Relaxed structures from a DFT study of gaseous Al(allyl)3; name: tris(allyl)aluminium

They can include metastable forms and fragments. An ion may have rearranged or come apart. Learned potentials proposed many of the starting structures.

The neutral form of Al(allyl)3 (1 Al, 9 C and 15 H atoms, singlet), relaxed in ωB97X-D3(BJ):
25
pbc="F F F"
Al 0.172 0.077 -0.527
C -0.485 -0.517 1.693
C -1.078 0.614 1.195
C -1.705 0.687 -0.126
H -0.747 -1.51 1.305
H 0.12 -0.472 2.601
H -0.815 1.567 1.671
H -2.121 1.661 -0.396
H -2.36 -0.158 -0.377
C -1.083 -3.569 -0.397
C -0.861 -2.554 -1.242
C 0.373 -1.72 -1.322
H -0.309 -3.911 0.301
H -2.037 -4.104 -0.384
H -1.676 -2.267 -1.921
H 1.228 -2.223 -0.838
H 0.656 -1.549 -2.376
C 1.652 1.377 -0.613
C 1.241 2.72 -0.106
C 1.497 3.226 1.107
H 2.503 0.977 -0.035
H 1.981 1.441 -1.666
H 0.63 3.322 -0.793
H 1.122 4.21 1.406
H 2.101 2.676 1.839

The cation of Al(allyl)3 (1 Al, 9 C and 15 H atoms, charge +1, doublet), relaxed in ωB97X-D3(BJ):
25
pbc="F F F"
Al -0.39 -0.185 0.556
C -0.81 -1.552 -0.755
C 0.407 -1.884 -1.571
C 0.621 -1.505 -2.835
H -1.191 -2.441 -0.224
H -1.63 -1.181 -1.394
H 1.183 -2.473 -1.063
H -0.134 -0.952 -3.406
H 1.54 -1.777 -3.363
C 1.146 1.187 -0.271
C 0.155 1.696 -1.122
C -0.631 2.814 -0.83
H 1.816 0.403 -0.646
H 1.464 1.763 0.606
H -0.024 1.157 -2.061
H -0.493 3.373 0.101
H -1.387 3.169 -1.536
C -1.247 0.502 2.19
C 0.097 0.115 2.654
C 0.637 -1.12 2.389
H -1.549 1.53 2.4
H -2.037 -0.225 2.434
H 0.784 0.911 2.971
H 1.686 -1.341 2.596
H -0.013 -1.983 2.179

The anion of Al(allyl)3 (1 Al, 9 C and 15 H atoms, charge -1, doublet), relaxed in ωB97X-D3(BJ):
25
pbc="F F F"
Al 0.011 0.152 0.751
C -1.438 0.29 -0.648
C -1.863 -1.064 -1.064
C -1.498 -1.741 -2.17
H -1.044 0.875 -1.497
H -2.268 0.845 -0.178
H -2.504 -1.596 -0.344
H -0.85 -1.285 -2.927
H -1.818 -2.775 -2.339
C 2.123 0.645 -2.353
C 2.253 0.542 -1.016
C 1.711 -0.511 -0.131
H 1.612 -0.131 -2.935
H 2.502 1.516 -2.899
H 2.763 1.372 -0.501
H 1.463 -1.431 -0.687
H 2.415 -0.756 0.683
C -0.586 -0.65 2.517
C -0.885 0.804 2.757
C 0.102 1.699 2.061
H -1.427 -1.341 2.685
H 0.301 -1.012 3.077
H -1.943 1.105 2.715
H 1.099 1.711 2.547
H -0.233 2.735 1.894
